Relaxed structures from a DFT study of these cases:
- a single Mo adatom on bare β-Mo2N(001)
- a 2-atom Mo cluster on bare β-Mo2N(001)
- a 3-atom Mo cluster on bare β-Mo2N(001)
- a 4-atom Mo cluster on bare β-Mo2N(001)
- a 5-atom Mo cluster on bare β-Mo2N(001)
- a 6-atom Mo cluster on bare β-Mo2N(001)

They can include metastable forms and reference structures, such as a clean host or a free molecule. Learned potentials proposed many of the starting structures, and made any amorphous part.

A slab (Mo65N32), relaxed in PBEsol with the first 48 atoms held:
97
Lattice="12.0144 0 0 0 12.0144 0 0 0 24.9" pbc="T T F"
Mo 3.004 0 2
Mo 9.011 0 2
Mo 0 3.004 2
Mo 6.007 3.004 2
Mo 3.004 6.007 2
Mo 9.011 6.007 2
Mo 0 9.011 2
Mo 6.007 9.011 2
N 4.505 1.502 2.11
N 10.513 1.502 2.11
N 1.502 4.505 2.11
N 7.509 4.505 2.11
N 4.505 7.509 2.11
N 10.513 7.509 2.11
N 1.502 10.513 2.11
N 7.509 10.513 2.11
Mo 0 0 2.221
Mo 6.007 0 2.221
Mo 3.004 3.004 2.221
Mo 9.011 3.004 2.221
Mo 0 6.007 2.221
Mo 6.007 6.007 2.221
Mo 3.004 9.011 2.221
Mo 9.011 9.011 2.221
Mo 1.502 1.502 3.975
Mo 7.509 1.502 3.975
Mo 4.505 4.505 3.975
Mo 10.513 4.505 3.975
Mo 1.502 7.509 3.975
Mo 7.509 7.509 3.975
Mo 4.505 10.513 3.975
Mo 10.513 10.513 3.975
N 3.004 0 4.085
N 9.011 0 4.085
N 0 3.004 4.085
N 6.007 3.004 4.085
N 3.004 6.007 4.085
N 9.011 6.007 4.085
N 0 9.011 4.085
N 6.007 9.011 4.085
Mo 4.505 1.502 4.196
Mo 10.513 1.502 4.196
Mo 1.502 4.505 4.196
Mo 7.509 4.505 4.196
Mo 4.505 7.509 4.196
Mo 10.513 7.509 4.196
Mo 1.502 10.513 4.196
Mo 7.509 10.513 4.196
N 1.502 1.504 6.051
N 7.517 1.494 6.055
Mo 3.017 3.008 6.148
N 4.502 4.51 6.051
N 10.515 4.505 6.051
Mo 0.004 6.021 6.147
N 1.506 7.505 6.051
N 7.505 7.508 6.053
N 4.505 10.509 6.053
N 10.505 10.521 6.055
Mo 12.007 0.011 6.16
Mo 9.021 2.996 6.159
Mo 6.002 5.995 6.151
Mo 2.992 9.006 6.151
Mo 9.001 9.017 6.159
Mo 6.013 12.005 6.159
Mo 3.004 0 6.258
Mo 9.011 0 6.273
Mo 6.024 2.981 6.258
Mo 11.985 2.974 6.252
Mo 3.001 6.004 6.279
Mo 9.011 6.007 6.258
Mo 6.031 9.035 6.254
Mo 11.992 9.028 6.258
Mo 4.508 1.488 7.949
Mo 10.519 1.509 7.946
Mo 7.526 4.499 7.949
Mo 10.498 7.512 7.949
Mo 1.496 10.529 7.949
Mo 7.501 10.504 7.946
Mo 1.485 1.474 8.025
Mo 7.495 1.512 8.026
Mo 1.493 4.497 8.041
Mo 10.485 4.489 8.024
Mo 4.518 7.521 8.037
Mo 7.534 7.523 8.026
Mo 4.519 10.538 8.026
Mo 10.523 10.498 8.026
Mo 4.496 4.528 8.071
Mo 1.524 7.5 8.071
N 6.029 -0.001 8.321
N 3.01 2.912 8.257
N 9.009 2.979 8.321
N 6.098 5.999 8.265
N 11.922 6.014 8.257
N 9.01 9.032 8.321
N 2.996 9.101 8.265
N 11.99 12.012 8.321
Mo 2.995 5.999 9.405

A slab (Mo65N32), relaxed in PBEsol with the first 48 atoms held:
97
Lattice="12.0144 0 0 0 12.0144 0 0 0 24.9" pbc="T T F"
Mo 3.004 0 2
Mo 9.011 0 2
Mo 0 3.004 2
Mo 6.007 3.004 2
Mo 3.004 6.007 2
Mo 9.011 6.007 2
Mo 0 9.011 2
Mo 6.007 9.011 2
N 4.505 1.502 2.11
N 10.513 1.502 2.11
N 1.502 4.505 2.11
N 7.509 4.505 2.11
N 4.505 7.509 2.11
N 10.513 7.509 2.11
N 1.502 10.513 2.11
N 7.509 10.513 2.11
Mo 0 0 2.221
Mo 6.007 0 2.221
Mo 3.004 3.004 2.221
Mo 9.011 3.004 2.221
Mo 0 6.007 2.221
Mo 6.007 6.007 2.221
Mo 3.004 9.011 2.221
Mo 9.011 9.011 2.221
Mo 1.502 1.502 3.975
Mo 7.509 1.502 3.975
Mo 4.505 4.505 3.975
Mo 10.513 4.505 3.975
Mo 1.502 7.509 3.975
Mo 7.509 7.509 3.975
Mo 4.505 10.513 3.975
Mo 10.513 10.513 3.975
N 3.004 0 4.085
N 9.011 0 4.085
N 0 3.004 4.085
N 6.007 3.004 4.085
N 3.004 6.007 4.085
N 9.011 6.007 4.085
N 0 9.011 4.085
N 6.007 9.011 4.085
Mo 4.505 1.502 4.196
Mo 10.513 1.502 4.196
Mo 1.502 4.505 4.196
Mo 7.509 4.505 4.196
Mo 4.505 7.509 4.196
Mo 10.513 7.509 4.196
Mo 1.502 10.513 4.196
Mo 7.509 10.513 4.196
N 1.502 1.499 6.054
N 7.5 1.511 6.059
N 4.515 4.496 6.059
N 10.512 4.508 6.054
Mo 0.012 6.013 6.147
N 1.498 7.513 6.053
N 7.512 7.509 6.054
Mo 2.998 8.999 6.147
Mo 9.017 9.022 6.147
N 4.503 10.513 6.054
N 10.516 10.509 6.054
Mo 12.003 12.008 6.147
Mo 5.998 0.006 6.16
Mo 3.009 2.994 6.16
Mo 9.005 3.013 6.16
Mo 6.017 6.001 6.16
Mo 3.028 0.025 6.254
Mo 8.99 0.021 6.259
Mo 0 3.004 6.262
Mo 6.007 3.004 6.275
Mo 3.025 5.986 6.259
Mo 8.986 5.983 6.254
Mo 0 9.011 6.286
Mo 6.007 9.011 6.261
Mo 4.5 1.496 7.945
Mo 10.509 1.517 7.947
Mo 1.506 4.49 7.947
Mo 7.514 4.511 7.945
Mo 4.521 7.505 7.947
Mo 7.494 10.516 7.947
Mo 1.518 1.532 8.027
Mo 7.524 1.488 8.028
Mo 4.491 4.52 8.029
Mo 10.496 4.476 8.027
Mo 7.48 7.493 8.027
Mo 10.501 7.497 8.041
Mo 1.514 10.524 8.042
Mo 4.535 10.529 8.027
Mo 1.489 7.522 8.072
Mo 10.525 10.5 8.072
N 6.01 0.022 8.326
N 12.007 0.092 8.26
N 3.026 3.006 8.326
N 8.989 3.001 8.326
N 0.007 5.915 8.26
N 6.005 5.985 8.326
N 3.095 9.004 8.26
N 8.919 9.018 8.26
Mo 0 9.011 9.399

A slab (Mo65N32, net moment 0.5 μB), relaxed in r2SCAN+rVV10 with the first 48 atoms held:
97
Lattice="12.0144 0 0 0 12.0144 0 0 0 24.9" pbc="T T F"
Mo 3.004 0 2
Mo 9.011 0 2
Mo 0 3.004 2
Mo 6.007 3.004 2
Mo 3.004 6.007 2
Mo 9.011 6.007 2
Mo 0 9.011 2
Mo 6.007 9.011 2
N 4.505 1.502 2.11
N 10.513 1.502 2.11
N 1.502 4.505 2.11
N 7.509 4.505 2.11
N 4.505 7.509 2.11
N 10.513 7.509 2.11
N 1.502 10.513 2.11
N 7.509 10.513 2.11
Mo 0 0 2.221
Mo 6.007 0 2.221
Mo 3.004 3.004 2.221
Mo 9.011 3.004 2.221
Mo 0 6.007 2.221
Mo 6.007 6.007 2.221
Mo 3.004 9.011 2.221
Mo 9.011 9.011 2.221
Mo 1.502 1.502 3.975
Mo 7.509 1.502 3.975
Mo 4.505 4.505 3.975
Mo 10.513 4.505 3.975
Mo 1.502 7.509 3.975
Mo 7.509 7.509 3.975
Mo 4.505 10.513 3.975
Mo 10.513 10.513 3.975
N 3.004 0 4.085
N 9.011 0 4.085
N 0 3.004 4.085
N 6.007 3.004 4.085
N 3.004 6.007 4.085
N 9.011 6.007 4.085
N 0 9.011 4.085
N 6.007 9.011 4.085
Mo 4.505 1.502 4.196
Mo 10.513 1.502 4.196
Mo 1.502 4.505 4.196
Mo 7.509 4.505 4.196
Mo 4.505 7.509 4.196
Mo 10.513 7.509 4.196
Mo 1.502 10.513 4.196
Mo 7.509 10.513 4.196
N 1.499 1.495 6.068
N 7.498 1.51 6.075
N 4.514 4.494 6.075
N 10.513 4.508 6.067
N 1.501 7.508 6.066
N 7.512 7.509 6.067
N 4.499 10.51 6.068
N 10.511 10.511 6.065
Mo 5.992 0.007 6.18
Mo 3.01 2.988 6.18
Mo 9.005 3.017 6.18
Mo 0.019 6.011 6.154
Mo 6.021 6.002 6.18
Mo 2.999 8.992 6.154
Mo 9.015 9.03 6.154
Mo 11.996 12.009 6.154
Mo 3.042 0.038 6.281
Mo 8.988 0.019 6.292
Mo -0.001 3.002 6.294
Mo 6.006 3.002 6.311
Mo 3.023 5.984 6.293
Mo 8.969 5.965 6.28
Mo 6.005 9.009 6.294
Mo 12.013 9.009 6.298
Mo 4.497 1.493 7.967
Mo 10.512 1.51 7.966
Mo 1.501 4.496 7.966
Mo 7.516 4.513 7.966
Mo 4.514 7.509 7.966
Mo 7.5 10.512 7.965
Mo 1.526 1.532 8.056
Mo 7.533 1.476 8.058
Mo 4.481 4.528 8.059
Mo 10.488 4.472 8.056
Mo 1.462 7.549 8.107
Mo 7.476 7.483 8.056
Mo 10.521 7.518 8.065
Mo 1.492 10.503 8.066
Mo 4.537 10.535 8.056
Mo 10.553 10.473 8.107
N 12.007 0.084 8.287
N 0.005 5.92 8.286
N 3.088 9.004 8.287
N 8.924 9.015 8.286
N 6.012 0.021 8.374
N 3.026 3.007 8.374
N 8.987 2.997 8.374
N 6.001 5.983 8.374
Mo 12.009 9.007 9.543

A slab (Mo65N32), relaxed in RPBE with the first 48 atoms held:
97
Lattice="12.0144 0 0 0 12.0144 0 0 0 24.9" pbc="T T F"
Mo 3.004 0 2
Mo 9.011 0 2
Mo 0 3.004 2
Mo 6.007 3.004 2
Mo 3.004 6.007 2
Mo 9.011 6.007 2
Mo 0 9.011 2
Mo 6.007 9.011 2
N 4.505 1.502 2.11
N 10.513 1.502 2.11
N 1.502 4.505 2.11
N 7.509 4.505 2.11
N 4.505 7.509 2.11
N 10.513 7.509 2.11
N 1.502 10.513 2.11
N 7.509 10.513 2.11
Mo 0 0 2.221
Mo 6.007 0 2.221
Mo 3.004 3.004 2.221
Mo 9.011 3.004 2.221
Mo 0 6.007 2.221
Mo 6.007 6.007 2.221
Mo 3.004 9.011 2.221
Mo 9.011 9.011 2.221
Mo 1.502 1.502 3.975
Mo 7.509 1.502 3.975
Mo 4.505 4.505 3.975
Mo 10.513 4.505 3.975
Mo 1.502 7.509 3.975
Mo 7.509 7.509 3.975
Mo 4.505 10.513 3.975
Mo 10.513 10.513 3.975
N 3.004 0 4.085
N 9.011 0 4.085
N 0 3.004 4.085
N 6.007 3.004 4.085
N 3.004 6.007 4.085
N 9.011 6.007 4.085
N 0 9.011 4.085
N 6.007 9.011 4.085
Mo 4.505 1.502 4.196
Mo 10.513 1.502 4.196
Mo 1.502 4.505 4.196
Mo 7.509 4.505 4.196
Mo 4.505 7.509 4.196
Mo 10.513 7.509 4.196
Mo 1.502 10.513 4.196
Mo 7.509 10.513 4.196
N 1.5 1.497 6.12
N 7.501 1.51 6.124
N 4.514 4.497 6.124
N 10.515 4.51 6.12
N 1.502 7.509 6.12
N 7.514 7.511 6.12
N 4.501 10.511 6.12
N 10.513 10.513 6.12
Mo 5.994 0.006 6.246
Mo 3.01 2.99 6.246
Mo 9.005 3.016 6.246
Mo 0.015 6.017 6.244
Mo 6.02 6.001 6.246
Mo 2.994 8.996 6.244
Mo 9.021 9.025 6.244
Mo 12 12.005 6.244
Mo 3.037 0.034 6.329
Mo 8.992 0.019 6.349
Mo 0 3.004 6.346
Mo 3.022 5.988 6.349
Mo 8.978 5.974 6.329
Mo 0.001 9.012 6.333
Mo 6.008 9.011 6.346
Mo 6.007 3.004 6.358
Mo 1.521 1.53 8.131
Mo 4.494 1.49 8.06
Mo 7.526 1.485 8.131
Mo 10.506 1.515 8.065
Mo 1.508 4.493 8.065
Mo 4.488 4.523 8.131
Mo 7.521 4.517 8.06
Mo 10.493 4.478 8.131
Mo 4.519 7.503 8.065
Mo 7.481 7.491 8.131
Mo 4.532 10.533 8.131
Mo 7.496 10.519 8.065
Mo 10.548 7.543 8.182
Mo 1.449 7.563 8.196
Mo 1.467 10.477 8.182
Mo 10.566 10.46 8.196
N 12.005 0.092 8.415
N 0.01 5.915 8.415
N 3.096 9.001 8.415
N 8.919 9.02 8.415
N 6.008 0.025 8.483
N 3.028 3.004 8.483
N 8.986 3.003 8.483
N 6.007 5.983 8.483
Mo 12.013 9.011 9.722

A slab (Mo66N32), relaxed in PBEsol with the first 48 atoms held:
98
Lattice="12.0144 0 0 0 12.0144 0 0 0 24.9" pbc="T T F"
Mo 3.004 0 2
Mo 9.011 0 2
Mo 0 3.004 2
Mo 6.007 3.004 2
Mo 3.004 6.007 2
Mo 9.011 6.007 2
Mo 0 9.011 2
Mo 6.007 9.011 2
N 4.505 1.502 2.11
N 10.513 1.502 2.11
N 1.502 4.505 2.11
N 7.509 4.505 2.11
N 4.505 7.509 2.11
N 10.513 7.509 2.11
N 1.502 10.513 2.11
N 7.509 10.513 2.11
Mo 0 0 2.221
Mo 6.007 0 2.221
Mo 3.004 3.004 2.221
Mo 9.011 3.004 2.221
Mo 0 6.007 2.221
Mo 6.007 6.007 2.221
Mo 3.004 9.011 2.221
Mo 9.011 9.011 2.221
Mo 1.502 1.502 3.975
Mo 7.509 1.502 3.975
Mo 4.505 4.505 3.975
Mo 10.513 4.505 3.975
Mo 1.502 7.509 3.975
Mo 7.509 7.509 3.975
Mo 4.505 10.513 3.975
Mo 10.513 10.513 3.975
N 3.004 0 4.085
N 9.011 0 4.085
N 0 3.004 4.085
N 6.007 3.004 4.085
N 3.004 6.007 4.085
N 9.011 6.007 4.085
N 0 9.011 4.085
N 6.007 9.011 4.085
Mo 4.505 1.502 4.196
Mo 10.513 1.502 4.196
Mo 1.502 4.505 4.196
Mo 7.509 4.505 4.196
Mo 4.505 7.509 4.196
Mo 10.513 7.509 4.196
Mo 1.502 10.513 4.196
Mo 7.509 10.513 4.196
N 1.496 1.5 6.043
N 4.502 4.504 6.031
N 7.514 1.504 6.057
Mo 3.055 2.971 6.087
N 10.512 4.502 6.058
Mo 0.02 5.969 6.126
N 1.482 7.503 6.085
N 7.503 7.507 6.055
Mo 3.016 8.994 6.135
N 4.505 10.512 6.054
N 10.496 10.521 6.056
Mo 6.014 0 6.152
Mo 12 0.005 6.156
Mo 9.026 3.01 6.173
Mo 11.961 2.958 6.245
Mo 3.007 6.035 6.243
Mo 5.999 5.987 6.153
Mo 8.993 9.023 6.165
Mo 3.009 0.015 6.256
Mo 9.002 0.004 6.273
Mo 6.015 2.998 6.261
Mo 8.984 5.995 6.268
Mo 6.018 9.034 6.256
Mo 11.987 9.019 6.26
Mo 4.505 1.487 7.942
Mo 1.48 10.524 7.928
Mo 7.489 10.516 7.946
Mo 1.468 1.512 8.013
Mo 7.481 1.51 8.028
Mo 10.509 1.503 7.95
Mo 1.532 4.461 8.045
Mo 7.501 4.512 7.962
Mo 10.455 4.458 8.048
Mo 4.482 7.499 8.015
Mo 7.511 7.531 8.028
Mo 10.491 7.551 7.952
Mo 10.512 10.508 8.027
Mo 4.506 10.552 8.026
Mo 4.394 4.533 8.057
Mo 1.575 7.657 8.107
N 3.015 2.925 8.237
N 11.86 6.07 8.189
N 6.015 0.006 8.322
N 11.998 0.007 8.312
N 8.976 2.969 8.34
N 6.044 5.996 8.273
N 3.027 9.131 8.289
N 8.972 9.055 8.326
Mo 3.136 6.084 9.777
Mo 0.909 5.854 9.947

A slab (Mo66N32), relaxed in PBEsol with the first 48 atoms held:
98
Lattice="12.0144 0 0 0 12.0144 0 0 0 24.9" pbc="T T F"
Mo 3.004 0 2
Mo 9.011 0 2
Mo 0 3.004 2
Mo 6.007 3.004 2
Mo 3.004 6.007 2
Mo 9.011 6.007 2
Mo 0 9.011 2
Mo 6.007 9.011 2
N 4.505 1.502 2.11
N 10.513 1.502 2.11
N 1.502 4.505 2.11
N 7.509 4.505 2.11
N 4.505 7.509 2.11
N 10.513 7.509 2.11
N 1.502 10.513 2.11
N 7.509 10.513 2.11
Mo 0 0 2.221
Mo 6.007 0 2.221
Mo 3.004 3.004 2.221
Mo 9.011 3.004 2.221
Mo 0 6.007 2.221
Mo 6.007 6.007 2.221
Mo 3.004 9.011 2.221
Mo 9.011 9.011 2.221
Mo 1.502 1.502 3.975
Mo 7.509 1.502 3.975
Mo 4.505 4.505 3.975
Mo 10.513 4.505 3.975
Mo 1.502 7.509 3.975
Mo 7.509 7.509 3.975
Mo 4.505 10.513 3.975
Mo 10.513 10.513 3.975
N 3.004 0 4.085
N 9.011 0 4.085
N 0 3.004 4.085
N 6.007 3.004 4.085
N 3.004 6.007 4.085
N 9.011 6.007 4.085
N 0 9.011 4.085
N 6.007 9.011 4.085
Mo 4.505 1.502 4.196
Mo 10.513 1.502 4.196
Mo 1.502 4.505 4.196
Mo 7.509 4.505 4.196
Mo 4.505 7.509 4.196
Mo 10.513 7.509 4.196
Mo 1.502 10.513 4.196
Mo 7.509 10.513 4.196
N 1.506 1.507 6.044
N 10.511 10.518 6.028
Mo 11.948 0.049 6.066
N 7.495 1.498 6.058
Mo 9.004 3.006 6.147
N 4.524 4.491 6.058
N 10.514 4.506 6.052
Mo 12.012 6.029 6.126
N 1.524 7.514 6.081
N 7.521 7.508 6.058
N 4.496 10.505 6.075
Mo 3.017 2.995 6.16
Mo 6.045 5.974 6.158
Mo 9.004 5.982 6.247
Mo 0.001 8.996 6.246
Mo 2.985 9.03 6.167
Mo 9.025 9.036 6.158
Mo 5.983 11.998 6.178
Mo 3.045 0.042 6.251
Mo 8.982 0.007 6.262
Mo 6.012 2.991 6.273
Mo 12.012 3.005 6.256
Mo 3.034 5.989 6.261
Mo 6.038 9.019 6.268
Mo 10.501 1.526 7.935
Mo 1.527 4.522 7.932
Mo 7.538 4.496 7.943
Mo 4.59 7.423 7.941
Mo 1.531 1.536 8.014
Mo 4.5 1.485 7.952
Mo 7.529 1.49 8.028
Mo 4.502 4.503 8.028
Mo 10.512 4.474 8.022
Mo 7.523 7.489 8.029
Mo 10.574 7.523 8.025
Mo 7.5 10.503 7.964
Mo 1.391 10.634 8.033
Mo 1.448 7.429 8.109
Mo 10.579 10.476 8.062
Mo 4.546 10.551 8.063
N 11.967 0.114 8.234
N 3.023 3.005 8.322
N 9.003 2.998 8.326
N 6.079 5.936 8.341
N 12.009 5.902 8.279
N 3.233 8.835 8.253
N 8.966 9.022 8.286
N 6.032 0.031 8.352
Mo 11.837 8.944 9.75
Mo 2.11 9.349 9.875

A slab (Mo66N32), relaxed in PBEsol with the first 48 atoms held:
98
Lattice="12.0144 0 0 0 12.0144 0 0 0 24.9" pbc="T T F"
Mo 3.004 0 2
Mo 9.011 0 2
Mo 0 3.004 2
Mo 6.007 3.004 2
Mo 3.004 6.007 2
Mo 9.011 6.007 2
Mo 0 9.011 2
Mo 6.007 9.011 2
N 4.505 1.502 2.11
N 10.513 1.502 2.11
N 1.502 4.505 2.11
N 7.509 4.505 2.11
N 4.505 7.509 2.11
N 10.513 7.509 2.11
N 1.502 10.513 2.11
N 7.509 10.513 2.11
Mo 0 0 2.221
Mo 6.007 0 2.221
Mo 3.004 3.004 2.221
Mo 9.011 3.004 2.221
Mo 0 6.007 2.221
Mo 6.007 6.007 2.221
Mo 3.004 9.011 2.221
Mo 9.011 9.011 2.221
Mo 1.502 1.502 3.975
Mo 7.509 1.502 3.975
Mo 4.505 4.505 3.975
Mo 10.513 4.505 3.975
Mo 1.502 7.509 3.975
Mo 7.509 7.509 3.975
Mo 4.505 10.513 3.975
Mo 10.513 10.513 3.975
N 3.004 0 4.085
N 9.011 0 4.085
N 0 3.004 4.085
N 6.007 3.004 4.085
N 3.004 6.007 4.085
N 9.011 6.007 4.085
N 0 9.011 4.085
N 6.007 9.011 4.085
Mo 4.505 1.502 4.196
Mo 10.513 1.502 4.196
Mo 1.502 4.505 4.196
Mo 7.509 4.505 4.196
Mo 4.505 7.509 4.196
Mo 10.513 7.509 4.196
Mo 1.502 10.513 4.196
Mo 7.509 10.513 4.196
N 1.497 1.5 6.045
N 4.506 4.501 6.029
N 7.519 1.505 6.06
Mo 3.061 2.967 6.074
N 10.516 4.506 6.067
Mo 0.024 5.974 6.135
N 1.482 7.504 6.08
N 7.5 7.508 6.059
Mo 3.01 8.991 6.128
N 4.506 10.514 6.054
N 10.496 10.524 6.061
Mo 6.012 0 6.152
Mo 12.002 0.007 6.161
Mo 9.031 3.015 6.178
Mo 11.966 2.959 6.248
Mo 3.008 6.03 6.243
Mo 5.992 5.986 6.156
Mo 8.987 9.028 6.168
Mo 3.006 0.007 6.259
Mo 9.004 0.008 6.275
Mo 6.024 2.998 6.264
Mo 8.984 5.998 6.271
Mo 6.016 9.034 6.253
Mo 11.989 9.026 6.263
Mo 4.506 1.488 7.939
Mo 10.512 1.509 7.949
Mo 10.468 7.564 7.949
Mo 1.48 10.511 7.93
Mo 7.486 10.522 7.944
Mo 1.464 1.489 8.014
Mo 7.484 1.513 8.03
Mo 1.563 4.441 8.046
Mo 7.508 4.518 7.962
Mo 4.465 7.498 8.02
Mo 7.51 7.533 8.031
Mo 4.51 10.547 8.025
Mo 10.516 10.509 8.03
Mo 4.407 4.539 8.061
Mo 10.46 4.455 8.056
Mo 1.573 7.615 8.108
N 3.02 2.917 8.231
N 11.838 6.111 8.205
N 6.012 0.009 8.328
N 11.996 0.001 8.323
N 6.047 5.998 8.28
N 3.017 9.123 8.282
N 8.96 9.067 8.338
N 8.978 2.971 8.351
Mo 3.175 6.081 9.779
Mo 0.916 5.789 9.927

A slab (Mo66N32), relaxed in PBEsol with the first 48 atoms held:
98
Lattice="12.0144 0 0 0 12.0144 0 0 0 24.9" pbc="T T F"
Mo 3.004 0 2
Mo 9.011 0 2
Mo 0 3.004 2
Mo 6.007 3.004 2
Mo 3.004 6.007 2
Mo 9.011 6.007 2
Mo 0 9.011 2
Mo 6.007 9.011 2
N 4.505 1.502 2.11
N 10.513 1.502 2.11
N 1.502 4.505 2.11
N 7.509 4.505 2.11
N 4.505 7.509 2.11
N 10.513 7.509 2.11
N 1.502 10.513 2.11
N 7.509 10.513 2.11
Mo 0 0 2.221
Mo 6.007 0 2.221
Mo 3.004 3.004 2.221
Mo 9.011 3.004 2.221
Mo 0 6.007 2.221
Mo 6.007 6.007 2.221
Mo 3.004 9.011 2.221
Mo 9.011 9.011 2.221
Mo 1.502 1.502 3.975
Mo 7.509 1.502 3.975
Mo 4.505 4.505 3.975
Mo 10.513 4.505 3.975
Mo 1.502 7.509 3.975
Mo 7.509 7.509 3.975
Mo 4.505 10.513 3.975
Mo 10.513 10.513 3.975
N 3.004 0 4.085
N 9.011 0 4.085
N 0 3.004 4.085
N 6.007 3.004 4.085
N 3.004 6.007 4.085
N 9.011 6.007 4.085
N 0 9.011 4.085
N 6.007 9.011 4.085
Mo 4.505 1.502 4.196
Mo 10.513 1.502 4.196
Mo 1.502 4.505 4.196
Mo 7.509 4.505 4.196
Mo 4.505 7.509 4.196
Mo 10.513 7.509 4.196
Mo 1.502 10.513 4.196
Mo 7.509 10.513 4.196
N 7.511 1.494 6.047
N 4.518 4.512 6.046
N 10.503 4.517 6.046
N 1.514 7.513 6.04
N 4.499 10.524 6.048
N 1.49 1.485 6.052
Mo 3.016 3.025 6.082
Mo 8.962 3.043 6.104
Mo 6.017 6.011 6.148
Mo 12.008 6.012 6.149
N 7.514 7.513 6.051
Mo 3.047 9.004 6.115
Mo 9.023 9.006 6.135
N 10.538 10.517 6.076
Mo 0.002 3.031 6.235
Mo 6.05 3.05 6.245
Mo 3.018 6.018 6.244
Mo 11.986 8.949 6.246
Mo 5.999 11.999 6.16
Mo 3 0.014 6.285
Mo 9.009 6.008 6.267
Mo 6.032 9.007 6.262
Mo 0.024 12.008 6.318
Mo 9.005 11.974 6.269
Mo 1.518 4.537 7.921
Mo 7.51 4.506 7.94
Mo 4.518 7.496 7.939
Mo 10.501 7.465 7.928
Mo 4.521 1.528 8.05
Mo 7.527 1.526 8.018
Mo 10.473 1.542 7.957
Mo 10.521 4.471 8.014
Mo 4.554 4.584 8.02
Mo 1.5 7.436 8.008
Mo 7.49 7.505 8.02
Mo 7.513 10.515 7.954
Mo 1.632 1.632 8.084
Mo 10.465 10.37 8.092
Mo 4.484 10.533 8.064
N 3.084 3.163 8.224
N 3.037 8.895 8.247
Mo 1.452 10.332 8.158
N 8.968 3.05 8.303
N 6.044 6.026 8.333
N 11.991 5.982 8.311
N 8.969 8.95 8.304
N 6.093 12.008 8.278
Mo 2.948 0.073 9.381
Mo 11.951 0.39 9.448
N 11.947 10.462 9.387

A slab (Mo66N32), relaxed in r2SCAN+rVV10 with the first 48 atoms held:
98
Lattice="12.0144 0 0 0 12.0144 0 0 0 24.9" pbc="T T F"
Mo 3.004 0 2
Mo 9.011 0 2
Mo 0 3.004 2
Mo 6.007 3.004 2
Mo 3.004 6.007 2
Mo 9.011 6.007 2
Mo 0 9.011 2
Mo 6.007 9.011 2
N 4.505 1.502 2.11
N 10.513 1.502 2.11
N 1.502 4.505 2.11
N 7.509 4.505 2.11
N 4.505 7.509 2.11
N 10.513 7.509 2.11
N 1.502 10.513 2.11
N 7.509 10.513 2.11
Mo 0 0 2.221
Mo 6.007 0 2.221
Mo 3.004 3.004 2.221
Mo 9.011 3.004 2.221
Mo 0 6.007 2.221
Mo 6.007 6.007 2.221
Mo 3.004 9.011 2.221
Mo 9.011 9.011 2.221
Mo 1.502 1.502 3.975
Mo 7.509 1.502 3.975
Mo 4.505 4.505 3.975
Mo 10.513 4.505 3.975
Mo 1.502 7.509 3.975
Mo 7.509 7.509 3.975
Mo 4.505 10.513 3.975
Mo 10.513 10.513 3.975
N 3.004 0 4.085
N 9.011 0 4.085
N 0 3.004 4.085
N 6.007 3.004 4.085
N 3.004 6.007 4.085
N 9.011 6.007 4.085
N 0 9.011 4.085
N 6.007 9.011 4.085
Mo 4.505 1.502 4.196
Mo 10.513 1.502 4.196
Mo 1.502 4.505 4.196
Mo 7.509 4.505 4.196
Mo 4.505 7.509 4.196
Mo 10.513 7.509 4.196
Mo 1.502 10.513 4.196
Mo 7.509 10.513 4.196
N 10.509 10.517 6.047
Mo 11.956 0.037 6.09
N 1.504 1.501 6.061
N 7.497 1.499 6.079
N 4.521 4.496 6.079
N 10.514 4.507 6.074
N 1.522 7.515 6.1
N 7.518 7.51 6.073
Mo 2.977 9.057 6.107
N 4.504 10.514 6.08
Mo 3.015 2.996 6.181
Mo 9.001 3.007 6.172
Mo 6.033 5.998 6.193
Mo 12.008 6.032 6.159
Mo 9.027 9.029 6.164
Mo 5.986 12.006 6.199
Mo 9 0.01 6.297
Mo 3.062 0.054 6.273
Mo 6.013 3.001 6.31
Mo 12.006 2.988 6.294
Mo 3.023 5.987 6.294
Mo 8.997 5.981 6.29
Mo 6.036 9.024 6.303
Mo 11.995 8.967 6.279
Mo 1.554 1.495 8.045
Mo 4.505 1.498 7.97
Mo 10.517 1.523 7.962
Mo 1.524 4.504 7.952
Mo 7.528 4.501 7.965
Mo 4.527 7.471 7.965
Mo 10.543 7.539 8.04
Mo 7.517 10.496 7.983
Mo 7.545 1.488 8.063
Mo 4.49 4.522 8.062
Mo 10.505 4.462 8.059
Mo 1.416 7.371 8.139
Mo 7.483 7.482 8.062
Mo 1.471 10.542 8.081
Mo 10.644 10.475 8.083
Mo 4.581 10.58 8.086
N 3.145 8.943 8.175
N 12.003 0.087 8.261
N 11.979 5.886 8.342
N 8.973 9.02 8.301
N 6.053 0.043 8.404
N 3.021 3.002 8.37
N 8.998 2.999 8.38
N 6.039 5.957 8.387
Mo 11.915 8.959 9.898
Mo 2.126 9.168 9.993
